Relaxed structures: Fm-3m CdF2(111) on Fm-3m BaS(100)

5 cells of CdF2(111) on 3 of BaS(100), with [1-21] along [001]; the film is strained by +0.8% and −3.0% in the plane and +1.7% along its normal. The learned potential PET-MAD placed the film on the substrate, for up to three pairs of terminations. DFT then relaxed up to 6 Å on each side of the interface, with the rest of the substrate held and the rest of the film rigid, and the same atoms of each slab alone.

The interface (18 Ba, 30 Cd, 60 F and 18 S atoms), relaxed in r2SCAN+rVV10:
126
Lattice="4.517 4.517 0 -9.034 4.517 0 0 0 50.4" pbc="T T F"
S 0.002 0.002 7.316
Ba -2.255 2.259 7.31
S -4.515 4.519 7.316
S 0.002 4.519 7.316
Ba -6.772 6.776 7.31
Ba -2.255 6.776 7.31
S -2.257 2.264 10.442
S 2.26 2.264 10.442
S -2.257 6.781 10.442
Ba 0.004 0.004 10.45
Ba -4.513 4.521 10.45
Ba 0.004 4.521 10.45
S 0 0 13.659
Ba -2.259 2.258 13.659
Ba 2.259 2.259 13.659
S -4.517 4.517 13.659
S 0 4.517 13.659
Ba -2.259 6.775 13.659
Ba 0 0 16.853
S -2.259 2.258 16.853
S 2.259 2.259 16.853
Ba -4.517 4.517 16.853
Ba 0 4.517 16.853
S -2.259 6.775 16.853
S -0.002 0.033 20.038
S 0.042 4.506 20.043
Ba -2.223 6.801 19.994
Ba -2.252 2.276 20.07
S -4.477 4.549 20.108
Ba -6.75 6.774 20.071
S -2.178 6.843 22.991
Ba -0.073 4.582 23.195
Ba -4.437 8.944 23.185
S -2.143 2.183 23.327
S 2.203 2.353 23.338
Ba -4.423 4.593 23.397
F -2.439 4.409 25.514
F -4.58 6.524 25.512
F 0.391 0.982 25.556
F 1.043 4.877 25.555
F -5.755 3.213 25.818
Cd -1.794 1.961 25.932
Cd 1.989 2.674 25.948
Cd -0.801 5.546 26.623
Cd -3.437 8.169 26.612
Cd -4.335 4.644 26.783
F -0.34 3.266 27.038
F 3.324 4.099 27.052
F -3.633 2.513 27.264
F -6.475 5.336 27.257
F -2.808 6.168 27.504
F -1.69 1.787 28.842
F 1.84 2.763 28.843
F -0.721 5.426 28.857
F -3.546 8.251 28.854
F -4.428 4.549 28.98
Cd -0.201 3.291 29.572
Cd 3.351 4.256 29.563
Cd -3.739 2.41 29.666
Cd -6.567 5.233 29.664
Cd -2.891 6.087 29.75
F -5.911 3.062 30.441
F -2.271 3.964 30.434
F -5.013 6.704 30.433
F 0.381 1.227 30.468
F 1.291 4.84 30.468
F -3.847 2.417 31.998
F -0.233 3.32 31.998
F 3.38 4.224 31.998
F -6.557 5.127 31.998
F -2.943 6.031 31.998
Cd 0.377 1.221 32.796
Cd -5.947 3.028 32.796
Cd -2.333 3.931 32.796
Cd 1.28 4.835 32.796
Cd -5.044 6.642 32.796
F -1.722 1.831 33.593
F 1.892 2.735 33.593
F -4.432 4.541 33.593
F -0.819 5.445 33.593
F -3.529 8.155 33.593
F 0.369 1.212 35.156
F -5.955 3.019 35.156
F -2.341 3.923 35.156
F 1.272 4.826 35.156
F -5.051 6.633 35.156
Cd -1.731 1.823 35.954
Cd 1.882 2.727 35.954
Cd -4.441 4.534 35.954
Cd -0.828 5.437 35.954
Cd -3.538 8.147 35.954
F -3.83 2.433 36.752
F -0.216 3.337 36.752
F 3.397 4.24 36.752
F -6.54 5.144 36.752
F -2.927 6.047 36.752
F -1.756 1.798 38.296
F 1.858 2.701 38.296
F -4.466 4.508 38.296
F -0.852 5.411 38.296
F -3.562 8.121 38.296
Cd -3.861 2.404 39.097
Cd -0.247 3.307 39.097
Cd 3.366 4.21 39.097
Cd -6.571 5.114 39.097
Cd -2.958 6.017 39.097
F 0.36 1.204 39.88
F -5.964 3.01 39.88
F -2.35 3.914 39.88
F 1.264 4.817 39.88
F -5.06 6.624 39.88
F -3.885 2.378 41.426
F -0.271 3.282 41.426
F 3.343 4.185 41.426
F -6.595 5.088 41.426
F -2.981 5.992 41.426
Cd 0.334 1.175 42.243
Cd -2.377 3.886 42.243
Cd 1.237 4.789 42.243
Cd -5.087 6.596 42.243
Cd -1.473 7.499 42.243
F -1.783 1.77 43.054
F 1.83 2.673 43.054
F -4.493 4.48 43.054
F -0.88 5.383 43.054
F -3.59 8.093 43.054

The strained slab of Fm-3m CdF2(111) alone (30 Cd and 60 F atoms), relaxed in r2SCAN+rVV10:
90
Lattice="4.517 4.517 0 -9.034 4.517 0 0 0 30.72" pbc="T T F"
F 0.467 1.302 6.692
F -5.856 3.109 6.692
F -2.243 4.012 6.693
F 1.37 4.915 6.691
F -4.953 6.723 6.692
Cd -1.648 1.896 7.501
Cd 1.965 2.8 7.501
Cd -4.358 4.607 7.501
Cd -0.745 5.51 7.501
Cd -3.455 8.221 7.5
F -3.752 2.503 8.296
F -0.139 3.405 8.295
F 3.475 4.309 8.296
F -6.462 5.213 8.295
F -2.849 6.117 8.296
F -1.68 1.866 9.845
F 1.934 2.77 9.845
F -4.39 4.577 9.845
F -0.776 5.481 9.846
F -3.486 8.19 9.845
Cd -3.783 2.473 10.642
Cd -0.17 3.376 10.642
Cd 3.444 4.28 10.642
Cd -6.493 5.183 10.642
Cd -2.88 6.087 10.642
F 0.437 1.273 11.436
F -5.886 3.079 11.436
F -2.273 3.983 11.437
F 1.34 4.887 11.436
F -4.984 6.694 11.436
F -3.815 2.442 12.984
F -0.201 3.346 12.984
F 3.413 4.249 12.984
F -6.525 5.152 12.984
F -2.911 6.056 12.984
Cd 0.409 1.246 13.782
Cd -5.915 3.053 13.782
Cd -2.301 3.957 13.782
Cd 1.312 4.86 13.782
Cd -5.011 6.667 13.782
F -1.69 1.856 14.579
F 1.924 2.76 14.579
F -4.4 4.566 14.579
F -0.787 5.47 14.579
F -3.497 8.18 14.579
F 0.401 1.238 16.142
F -5.923 3.044 16.142
F -2.309 3.948 16.142
F 1.305 4.851 16.142
F -5.019 6.658 16.142
Cd -1.699 1.849 16.94
Cd 1.915 2.752 16.94
Cd -4.409 4.559 16.94
Cd -0.796 5.462 16.94
Cd -3.506 8.172 16.94
F -3.798 2.458 17.737
F -0.184 3.362 17.737
F 3.429 4.265 17.737
F -6.508 5.169 17.737
F -2.895 6.072 17.737
F -1.724 1.823 19.282
F 1.89 2.726 19.282
F -4.434 4.533 19.282
F -0.82 5.436 19.282
F -3.53 8.147 19.282
Cd -3.829 2.429 20.083
Cd -0.215 3.332 20.083
Cd 3.398 4.236 20.083
Cd -6.539 5.139 20.083
Cd -2.925 6.042 20.083
F 0.392 1.229 20.866
F -5.931 3.035 20.866
F -2.318 3.939 20.866
F 1.296 4.842 20.866
F -5.028 6.649 20.866
F -3.852 2.404 22.412
F -0.239 3.307 22.412
F 3.375 4.21 22.412
F -6.563 5.114 22.412
F -2.949 6.017 22.412
Cd 0.366 1.201 23.229
Cd -5.958 3.007 23.229
Cd -2.344 3.911 23.229
Cd 1.269 4.814 23.229
Cd -5.055 6.621 23.229
F -1.751 1.795 24.039
F 1.863 2.698 24.039
F -4.461 4.505 24.039
F -0.848 5.408 24.039
F -3.558 8.118 24.039
